Relaxed structures: F-43m GaN(110) on I-42d AgInSe2(101)

6 cells of GaN(110) on 2 of AgInSe2(101), with [1-10] along [010]; the film is strained by −1.6% and −3.6% in the plane and +1.3% along its normal. The learned potential PET-MAD placed the film on the substrate, for up to three pairs of terminations. DFT then relaxed up to 6 Å on each side of the interface, with the rest of the substrate held and the rest of the film rigid, and the same atoms of each slab alone.

The interface (20 Ag, 72 Ga, 20 In, 72 N and 40 Se atoms), relaxed in r2SCAN+rVV10:
224
Lattice="6.1283 0 0 0 13.278 0 0 0 60.48" pbc="T T F"
Se 4.161 1.218 7.652
Se 1.097 7.857 7.652
Ag 2.943 6.378 8.357
Ag 6.007 13.017 8.357
Ag 5.814 2.544 9.079
Ag 2.75 9.183 9.079
Se 4.758 5.061 9.423
Se 1.694 11.7 9.423
In 3.163 0.571 9.921
In 0.099 7.21 9.921
Se 1.633 2.544 10.747
Se 4.698 9.183 10.747
In 3.084 4.623 11.384
In 0.02 11.262 11.384
Se 1.527 6.586 12.026
Se 4.592 13.225 12.026
Ag 0 1.964 12.737
Ag 3.064 8.603 12.737
Se 4.564 3.978 13.417
Se 1.5 10.617 13.417
Ag 0 5.991 14.096
Ag 3.064 12.63 14.096
Se 1.532 1.38 14.805
Se 4.596 8.019 14.805
In 3.064 3.378 15.455
In 0 10.017 15.455
Se 1.565 5.392 16.135
Se 4.629 12.031 16.135
In 0 0.766 16.814
In 3.064 7.405 16.814
Se 4.596 2.764 17.465
Se 1.532 9.403 17.465
Ag 0 4.793 18.174
Ag 3.064 11.432 18.174
Se 1.5 0.167 18.853
Se 4.564 6.806 18.853
Ag 3.064 2.18 19.533
Ag 0 8.819 19.533
Se 1.532 4.209 20.241
Se 4.596 10.848 20.241
In 3.064 6.207 20.892
In 0 12.846 20.892
Se 4.629 1.581 21.572
Se 1.565 8.22 21.572
In 0 3.595 22.251
In 3.064 10.234 22.251
Se 4.596 5.593 22.902
Se 1.532 12.232 22.902
Ag 3.064 0.982 23.61
Ag 0 7.621 23.61
Se 1.5 2.995 24.29
Se 4.564 9.634 24.29
Ag 3.064 5.009 24.969
Ag 0 11.648 24.969
Se 4.596 0.398 25.678
Se 1.532 7.037 25.678
In 0 2.396 26.328
In 3.064 9.035 26.328
Se 4.629 4.41 27.008
Se 1.565 11.049 27.008
In 0 6.423 27.688
In 3.064 13.062 27.688
Se 1.532 1.782 28.338
Se 4.596 8.421 28.338
Ag 3.145 3.728 29.093
Ag 6.088 10.479 29.072
Se 1.725 5.908 29.49
Se 4.421 12.414 29.842
Ag 0.3 0.709 30.455
Ag 3.011 8.111 30.505
Se 4.836 2.88 30.932
In 0.05 5.024 31.222
Se 1.441 10.087 31.208
Se 4.709 6.805 32.229
In 3.17 12.066 32.19
Se 1.77 0.964 32.705
In 3.243 3.218 32.896
Se 1.913 5.368 32.959
In 0.309 8.611 32.999
Se 4.141 9.911 33.197
N 3.346 2.942 35.03
N 0.28 3.047 35.034
N 0.32 7.674 34.988
Ga 1.834 6.518 35.128
Ga 4.851 6.642 35.058
N 3.31 7.61 35.121
N 0.263 12.066 35.102
N 3.339 12.178 35.115
Ga 1.738 1.897 35.157
Ga 4.841 11.047 35.17
Ga 1.829 11.152 35.321
Ga 4.934 2.044 35.377
N 4.894 5.359 36.543
Ga 0.285 4.186 36.593
Ga 3.346 4.223 36.586
N 1.802 5.332 36.644
Ga 0.283 8.718 36.651
Ga 3.35 8.672 36.668
N 1.825 9.824 36.703
N 4.87 9.823 36.706
Ga 0.272 13.029 36.748
N 1.785 0.918 36.778
N 4.879 0.893 36.831
Ga 3.327 13.089 36.766
Ga 4.875 6.427 38.234
N 0.282 7.574 38.239
Ga 1.801 2.053 38.32
N 0.272 3.195 38.295
N 3.348 3.191 38.255
Ga 1.816 6.426 38.27
N 3.345 7.57 38.291
Ga 4.872 10.851 38.333
Ga 4.881 2.048 38.371
Ga 1.814 10.854 38.355
N 0.28 11.982 38.366
N 3.341 11.992 38.358
N 4.874 0.947 39.934
N 1.812 0.96 39.914
Ga 0.279 4.243 39.91
Ga 3.344 4.241 39.898
N 1.811 5.38 39.901
N 4.876 5.385 39.881
Ga 0.275 8.624 39.891
Ga 3.348 8.626 39.905
N 1.811 9.761 39.929
N 4.876 9.77 39.926
Ga 0.283 13.086 39.926
Ga 3.34 13.085 39.927
Ga 1.812 2.013 41.52
Ga 4.876 2.013 41.52
N 0.279 3.156 41.519
N 3.343 3.156 41.519
Ga 1.812 6.439 41.52
Ga 4.876 6.439 41.52
N 0.279 7.582 41.519
N 3.343 7.582 41.519
Ga 1.812 10.865 41.52
Ga 4.876 10.865 41.52
N 0.279 12.008 41.519
N 3.343 12.008 41.519
N 1.811 0.943 43.13
N 4.875 0.943 43.13
Ga 0.28 4.226 43.131
Ga 3.344 4.226 43.131
N 1.811 5.369 43.13
N 4.875 5.369 43.13
Ga 0.28 8.652 43.131
Ga 3.344 8.652 43.131
N 1.811 9.795 43.13
N 4.875 9.795 43.13
Ga 0.28 13.078 43.131
Ga 3.344 13.078 43.131
Ga 1.812 2.013 44.741
Ga 4.876 2.013 44.741
N 0.279 3.156 44.741
N 3.343 3.156 44.741
Ga 1.812 6.439 44.741
Ga 4.876 6.439 44.741
N 0.279 7.582 44.741
N 3.343 7.582 44.741
Ga 1.812 10.865 44.741
Ga 4.876 10.865 44.741
N 0.279 12.008 44.741
N 3.343 12.008 44.741
N 1.811 0.943 46.352
N 4.875 0.943 46.352
Ga 0.28 4.226 46.352
Ga 3.344 4.226 46.352
N 1.811 5.369 46.352
N 4.875 5.369 46.352
Ga 0.28 8.652 46.352
Ga 3.344 8.652 46.352
N 1.811 9.795 46.352
N 4.875 9.795 46.352
Ga 0.28 13.078 46.352
Ga 3.344 13.078 46.352
Ga 1.812 2.013 47.963
Ga 4.876 2.013 47.963
N 0.279 3.156 47.963
N 3.343 3.156 47.963
Ga 1.812 6.439 47.963
Ga 4.876 6.439 47.963
N 0.279 7.582 47.963
N 3.343 7.582 47.963
Ga 1.812 10.865 47.963
Ga 4.876 10.865 47.963
N 0.279 12.008 47.963
N 3.343 12.008 47.963
N 1.811 0.952 49.576
N 4.875 0.952 49.576
Ga 0.281 4.235 49.55
Ga 3.345 4.235 49.55
N 1.811 5.378 49.576
N 4.875 5.378 49.576
Ga 0.281 8.661 49.55
Ga 3.345 8.661 49.55
N 1.811 9.804 49.576
N 4.875 9.804 49.576
Ga 0.281 13.087 49.55
Ga 3.345 13.087 49.55
Ga 1.812 2.023 51.22
Ga 4.876 2.023 51.22
N 0.279 3.151 51.173
N 3.343 3.151 51.173
Ga 1.812 6.449 51.22
Ga 4.876 6.449 51.22
N 0.279 7.577 51.173
N 3.343 7.577 51.173
Ga 1.812 10.876 51.22
Ga 4.876 10.876 51.22
N 0.279 12.003 51.173
N 3.343 12.003 51.173
Ga 0.281 0.009 52.585
Ga 3.346 0.009 52.585
Ga 0.281 4.435 52.585
Ga 3.346 4.435 52.585
Ga 0.281 8.861 52.585
Ga 3.346 8.861 52.585
N 1.813 0.963 52.834
N 4.877 0.963 52.834
N 1.813 5.389 52.834
N 4.877 5.389 52.834
N 1.813 9.815 52.834
N 4.877 9.815 52.834

The strained slab of F-43m GaN(110) alone (72 Ga and 72 N atoms), relaxed in r2SCAN+rVV10:
144
Lattice="6.1283 0 0 0 13.278 0 0 0 32" pbc="T T F"
N 0.28 3.175 7.097
N 3.344 3.175 7.097
N 0.28 7.601 7.097
N 3.344 7.601 7.097
N 0.28 12.027 7.097
N 3.344 12.027 7.097
Ga 1.812 2.217 7.34
Ga 4.876 2.217 7.34
Ga 1.812 6.643 7.339
Ga 4.876 6.643 7.34
Ga 1.812 11.069 7.34
Ga 4.876 11.069 7.34
Ga 0.28 4.231 8.715
Ga 3.344 4.231 8.715
Ga 0.28 8.657 8.715
Ga 3.344 8.657 8.715
Ga 0.28 13.083 8.715
Ga 3.344 13.083 8.715
N 1.812 0.933 8.758
N 4.876 0.933 8.758
N 1.812 5.359 8.758
N 4.876 5.359 8.758
N 1.812 9.784 8.758
N 4.876 9.784 8.758
Ga 1.811 2.017 10.381
Ga 4.876 2.017 10.381
N 0.28 3.16 10.361
N 3.344 3.16 10.361
Ga 1.811 6.443 10.381
Ga 4.876 6.443 10.381
N 0.28 7.586 10.361
N 3.344 7.586 10.361
Ga 1.811 10.868 10.381
Ga 4.876 10.868 10.381
N 0.28 12.012 10.361
N 3.344 12.012 10.361
N 1.811 0.939 11.976
N 4.875 0.939 11.976
Ga 0.279 4.222 11.97
Ga 3.343 4.222 11.97
N 1.811 5.365 11.976
N 4.875 5.365 11.976
Ga 0.279 8.648 11.97
Ga 3.343 8.648 11.97
N 1.811 9.791 11.976
N 4.875 9.791 11.976
Ga 0.279 13.074 11.97
Ga 3.343 13.074 11.97
Ga 1.811 2.011 13.58
Ga 4.875 2.011 13.58
N 0.278 3.154 13.58
N 3.342 3.154 13.58
Ga 1.811 6.438 13.58
Ga 4.875 6.438 13.58
N 0.278 7.58 13.58
N 3.342 7.58 13.58
Ga 1.811 10.864 13.58
Ga 4.875 10.864 13.58
N 0.278 12.006 13.58
N 3.342 12.006 13.58
N 1.81 0.941 15.191
N 4.875 0.941 15.191
Ga 0.279 4.224 15.191
Ga 3.344 4.224 15.191
N 1.81 5.367 15.191
N 4.875 5.367 15.191
Ga 0.279 8.65 15.191
Ga 3.344 8.65 15.191
N 1.81 9.793 15.191
N 4.875 9.793 15.191
Ga 0.279 13.077 15.191
Ga 3.344 13.077 15.191
Ga 1.811 2.011 16.802
Ga 4.875 2.011 16.802
N 0.278 3.154 16.802
N 3.342 3.154 16.802
Ga 1.811 6.438 16.802
Ga 4.875 6.438 16.802
N 0.278 7.58 16.802
N 3.342 7.58 16.802
Ga 1.811 10.864 16.802
Ga 4.875 10.864 16.802
N 0.278 12.006 16.802
N 3.342 12.006 16.802
N 1.81 0.941 18.413
N 4.875 0.941 18.413
Ga 0.279 4.224 18.413
Ga 3.344 4.224 18.413
N 1.81 5.367 18.413
N 4.875 5.367 18.413
Ga 0.279 8.65 18.413
Ga 3.344 8.65 18.413
N 1.81 9.793 18.413
N 4.875 9.793 18.413
Ga 0.279 13.077 18.413
Ga 3.344 13.077 18.413
Ga 1.811 2.011 20.024
Ga 4.875 2.011 20.024
N 0.278 3.154 20.024
N 3.342 3.154 20.024
Ga 1.811 6.438 20.024
Ga 4.875 6.438 20.024
N 0.278 7.58 20.024
N 3.342 7.58 20.024
Ga 1.811 10.864 20.024
Ga 4.875 10.864 20.024
N 0.278 12.006 20.024
N 3.342 12.006 20.024
N 1.811 0.951 21.637
N 4.875 0.951 21.637
Ga 0.28 4.233 21.611
Ga 3.344 4.233 21.611
N 1.811 5.377 21.637
N 4.875 5.377 21.637
Ga 0.28 8.659 21.611
Ga 3.344 8.659 21.611
N 1.811 9.802 21.637
N 4.875 9.802 21.637
Ga 0.28 13.085 21.611
Ga 3.344 13.085 21.611
N 0.279 3.149 23.234
N 3.343 3.149 23.234
N 0.279 7.575 23.234
N 3.343 7.575 23.234
N 0.279 12.001 23.234
N 3.343 12.001 23.234
Ga 1.811 2.022 23.281
Ga 4.875 2.022 23.281
Ga 1.811 6.448 23.281
Ga 4.875 6.448 23.281
Ga 1.811 10.874 23.281
Ga 4.875 10.874 23.281
Ga 0.281 0.007 24.646
Ga 3.345 0.007 24.646
Ga 0.281 4.433 24.646
Ga 3.345 4.433 24.646
Ga 0.281 8.859 24.646
Ga 3.345 8.859 24.646
N 1.812 0.961 24.895
N 4.876 0.961 24.895
N 1.812 5.387 24.895
N 4.876 5.387 24.895
N 1.812 9.813 24.895
N 4.876 9.813 24.895

The interface (20 Ag, 72 Ga, 20 In, 72 N and 40 Se atoms), relaxed in r2SCAN+rVV10:
224
Lattice="6.1283 0 0 0 13.278 0 0 0 60.48" pbc="T T F"
Se 4.744 5.175 7.578
Se 1.68 11.814 7.578
Se 1.494 2.68 8.489
Se 4.558 9.319 8.489
In 2.665 0.447 8.865
In 5.729 7.086 8.865
In 3.045 4.545 9.389
In 6.109 11.184 9.389
Se 4.777 0.036 10.239
Se 1.713 6.675 10.239
Ag 0.228 2.178 10.722
Ag 3.292 8.817 10.722
Se 4.532 3.963 11.473
Se 1.468 10.602 11.473
Ag 6.113 5.971 12.116
Ag 3.049 12.61 12.116
Se 1.532 1.38 12.874
Se 4.596 8.019 12.874
In 3.064 3.378 13.524
In 0 10.017 13.524
Se 1.565 5.392 14.204
Se 4.629 12.031 14.204
In 0 0.766 14.883
In 3.064 7.405 14.883
Se 4.596 2.764 15.534
Se 1.532 9.403 15.534
Ag 0 4.793 16.242
Ag 3.064 11.432 16.242
Se 1.5 0.167 16.922
Se 4.564 6.806 16.922
Ag 3.064 2.18 17.602
Ag 0 8.819 17.602
Se 1.532 4.209 18.31
Se 4.596 10.848 18.31
In 3.064 6.207 18.961
In 0 12.846 18.961
Se 4.629 1.581 19.64
Se 1.565 8.22 19.64
In 0 3.595 20.32
In 3.064 10.234 20.32
Se 4.596 5.593 20.971
Se 1.532 12.232 20.971
Ag 3.064 0.982 21.679
Ag 0 7.621 21.679
Se 1.5 2.995 22.359
Se 4.564 9.634 22.359
Ag 3.064 5.009 23.038
Ag 0 11.648 23.038
Se 4.596 0.398 23.747
Se 1.532 7.037 23.747
In 0 2.396 24.397
In 3.064 9.035 24.397
Se 4.629 4.41 25.077
Se 1.565 11.049 25.077
In 0 6.423 25.756
In 3.064 13.062 25.756
Se 1.532 1.782 26.407
Se 4.596 8.421 26.407
Ag 3.064 3.811 27.116
Ag 0 10.45 27.116
Se 1.5 5.824 27.795
Se 4.564 12.463 27.795
Ag 0 1.198 28.475
Ag 3.064 7.837 28.475
Se 4.624 3.218 29.048
Se 1.563 9.909 29.215
In 6.011 5.293 29.75
In 3.022 11.983 29.846
Se 4.555 7.272 30.626
Se 1.428 0.537 30.72
In 2.946 2.59 30.959
In 0.014 9.292 31.236
Se 1.752 4.786 31.456
Se 4.822 11.536 31.811
Se 4.832 2.771 32.695
Ag 3.65 6.113 32.842
Se 1.561 8.077 32.887
Ag 3.305 9.873 32.987
Ag 5.665 0.103 33.444
Ag 0.063 4.859 33.401
Ga 4.436 2.486 35.079
N 2.96 6.025 35.083
Ga 1.435 7.148 35.14
N 6.029 10.427 35.139
N 2.924 1.408 35.15
N 5.993 1.393 35.203
N 6.057 6.031 35.21
N 2.999 10.523 35.187
Ga 1.41 2.396 35.327
Ga 4.552 11.501 35.346
Ga 4.498 6.992 35.371
Ga 1.415 11.428 35.379
Ga 2.962 4.868 36.64
N 1.422 3.73 36.717
N 4.49 3.714 36.657
Ga 6.018 4.863 36.725
Ga 2.968 9.371 36.748
Ga 6.042 9.362 36.746
Ga 2.956 0.473 36.796
N 1.445 8.229 36.75
N 4.501 8.24 36.784
Ga 6.021 0.459 36.859
N 1.426 12.616 36.862
N 4.49 12.635 36.871
Ga 4.486 2.712 38.342
N 2.962 5.943 38.313
Ga 1.434 7.103 38.336
N 2.962 1.565 38.405
N 6.026 1.582 38.417
Ga 1.438 2.707 38.395
N 6.025 5.955 38.353
Ga 4.49 7.099 38.381
N 2.963 10.387 38.409
N 6.026 10.386 38.409
Ga 1.431 11.522 38.443
Ga 4.493 11.521 38.438
Ga 2.965 0.488 39.993
Ga 6.025 0.488 39.999
N 1.432 3.776 39.994
N 4.492 3.767 39.975
Ga 2.965 4.915 39.967
Ga 6.024 4.91 39.982
N 1.431 8.159 39.974
N 4.492 8.168 39.986
Ga 2.958 9.309 39.996
Ga 6.03 9.307 39.995
N 1.43 12.625 40.012
N 4.495 12.623 40.011
N 2.962 1.546 41.598
N 6.026 1.546 41.598
Ga 1.431 2.689 41.598
Ga 4.495 2.689 41.598
N 2.962 5.972 41.598
N 6.026 5.972 41.598
Ga 1.431 7.115 41.598
Ga 4.495 7.115 41.598
N 2.962 10.398 41.598
N 6.026 10.398 41.598
Ga 1.431 11.541 41.598
Ga 4.495 11.541 41.598
Ga 2.963 0.476 43.209
Ga 6.027 0.476 43.209
N 1.43 3.759 43.209
N 4.494 3.759 43.209
Ga 2.963 4.902 43.209
Ga 6.027 4.902 43.209
N 1.43 8.185 43.209
N 4.494 8.185 43.209
Ga 2.963 9.328 43.209
Ga 6.027 9.328 43.209
N 1.43 12.611 43.209
N 4.494 12.611 43.209
N 2.962 1.546 44.82
N 6.026 1.546 44.82
Ga 1.431 2.689 44.82
Ga 4.495 2.689 44.82
N 2.962 5.972 44.82
N 6.026 5.972 44.82
Ga 1.431 7.115 44.82
Ga 4.495 7.115 44.82
N 2.962 10.398 44.82
N 6.026 10.398 44.82
Ga 1.431 11.541 44.82
Ga 4.495 11.541 44.82
Ga 2.963 0.476 46.431
Ga 6.027 0.476 46.431
N 1.43 3.759 46.431
N 4.494 3.759 46.431
Ga 2.963 4.902 46.431
Ga 6.027 4.902 46.431
N 1.43 8.185 46.431
N 4.494 8.185 46.431
Ga 2.963 9.328 46.431
Ga 6.027 9.328 46.431
N 1.43 12.611 46.431
N 4.494 12.611 46.431
N 2.962 1.546 48.042
N 6.026 1.546 48.042
Ga 1.431 2.689 48.042
Ga 4.495 2.689 48.042
N 2.962 5.972 48.042
N 6.026 5.972 48.042
Ga 1.431 7.115 48.042
Ga 4.495 7.115 48.042
N 2.962 10.398 48.042
N 6.026 10.398 48.042
Ga 1.431 11.541 48.042
Ga 4.495 11.541 48.042
Ga 2.963 0.467 49.629
Ga 6.028 0.467 49.629
Ga 2.963 4.893 49.629
Ga 6.028 4.893 49.629
Ga 2.963 9.319 49.629
Ga 6.028 9.319 49.629
N 1.43 3.75 49.655
N 4.494 3.75 49.655
N 1.43 8.176 49.655
N 4.494 8.176 49.655
N 1.43 12.602 49.655
N 4.494 12.602 49.655
N 2.962 1.551 51.252
N 6.026 1.551 51.252
Ga 1.431 2.679 51.299
Ga 4.495 2.679 51.299
N 2.962 5.977 51.252
N 6.026 5.977 51.252
Ga 1.431 7.105 51.299
Ga 4.495 7.105 51.299
N 2.962 10.403 51.252
N 6.026 10.403 51.252
Ga 1.431 11.531 51.299
Ga 4.495 11.531 51.299
Ga 2.964 0.267 52.664
Ga 6.028 0.267 52.664
Ga 2.964 4.693 52.664
Ga 6.028 4.693 52.664
Ga 2.964 9.119 52.664
Ga 6.028 9.119 52.664
N 1.431 3.74 52.913
N 4.496 3.74 52.913
N 1.431 8.165 52.913
N 4.496 8.165 52.913
N 1.431 12.592 52.913
N 4.496 12.592 52.913
